Relaxed point defects in Zr4C3N (R-3m)

Each is one defect in a periodic cell, named by the atoms that it adds and removes. Nearby atoms may have rearranged, and its site needn't be the most stable one. Unless it was free, the lattice is the bulk crystal's, which may come from another functional.

One interstitial Cu atom (C24CuN8Zr32), relaxed in r2SCAN with the lattice free:
65
Lattice="0 -1.9189 10.8706 6.6567 7.6983 -10.8666 0 15.3966 -21.7331" pbc="T T T"
Zr 6.654 21.181 -25.806
C 4.996 20.208 -24.52
C 3.331 15.424 -21.763
C 5.021 18.257 -21.768
Zr 1.696 14.472 -20.417
Zr 4.967 14.472 -20.417
Zr 3.331 17.327 -20.41
C 0.03 13.458 -18.979
C 3.331 13.503 -18.976
C 6.633 13.458 -18.979
C 5.001 16.366 -18.976
Zr 3.331 15.401 -17.693
Zr 6.651 15.404 -17.706
Zr 4.992 18.272 -17.708
N 3.331 11.548 -16.276
N 1.669 14.441 -16.318
N 4.994 14.441 -16.318
Zr 3.331 13.485 -14.951
Zr 1.644 10.606 -14.886
Zr 5.019 10.606 -14.886
Zr 4.989 16.362 -14.937
C 1.664 12.517 -13.659
C 4.999 12.517 -13.659
C 3.331 15.411 -13.659
C 6.656 15.4 -13.656
Zr 0.026 11.537 -12.274
Zr 6.637 11.537 -12.274
Zr 3.331 11.588 -12.265
Zr 1.674 14.444 -12.257
Zr 4.989 14.444 -12.257
C 1.673 10.607 -10.908
C 4.99 10.607 -10.908
C 0.022 13.473 -10.903
C 6.641 13.473 -10.903
Zr 3.331 9.868 -9.616
Zr 0.034 9.586 -9.545
Zr 6.629 9.586 -9.545
Cu 3.331 7.689 -8.773
C 3.331 5.746 -8.085
C 1.655 8.668 -8.073
C 5.008 8.668 -8.073
Zr 1.661 10.593 -6.829
Zr 5.002 10.593 -6.829
Zr 3.331 7.708 -6.463
N 1.661 6.734 -5.413
N 5.002 6.734 -5.413
N 0.003 9.631 -5.448
Zr 0.009 5.784 -4.073
Zr 3.331 5.747 -3.999
C 1.667 4.811 -2.787
C 3.331 7.703 -2.773
Zr 3.331 3.844 -1.367
Zr 1.671 6.734 -1.356
Zr 4.992 6.734 -1.356
C 1.642 2.86 -0.035
C 3.331 5.765 0
Zr 1.457 4.677 1.237
Zr 5.206 4.677 1.237
C 1.662 0.969 2.757
Zr 0.012 0.007 4.028
Zr 1.671 2.875 4.025
N 0.003 1.932 5.419
N 3.331 1.94 5.421
Zr 1.674 0.965 6.796
C 0.007 0.004 8.078
